Relaxed structures: MnZn6Ga6

In MnZn6Ga6, every Mn atom was replaced by Cr or Fe. Each began in the structure of MnZn6Ga6, and the atoms and the lattice relaxed within its symmetry.

CrZn6Ga6 (C2/m), spin-polarized, relaxed in PBEsol (GPAW):
{"group": "C2/m", "cell": {"a": 10.369, "b": 7.383, "c": 7.095, "beta": 131.84}, "sites": [["Cr", "2a", 0, 0, 0], ["Ga", "4i", 0.1782, 0, 0.8596], ["Ga", "8j", 0.0026, 0.3092, 0.1928], ["Zn", "4i", 0.1883, 0, 0.498], ["Zn", "8j", 0.1946, 0.3218, 0.6918]]}

FeZn6Ga6 (C2/m), spin-polarized, relaxed in PBEsol (GPAW):
{"group": "C2/m", "cell": {"a": 10.252, "b": 7.347, "c": 7.039, "beta": 132.12}, "sites": [["Fe", "2a", 0, 0, 0], ["Ga", "4i", 0.1815, 0, 0.8678], ["Ga", "8j", 0.0034, 0.3031, 0.1932], ["Zn", "4i", 0.189, 0, 0.4968], ["Zn", "8j", 0.1977, 0.3215, 0.696]]}
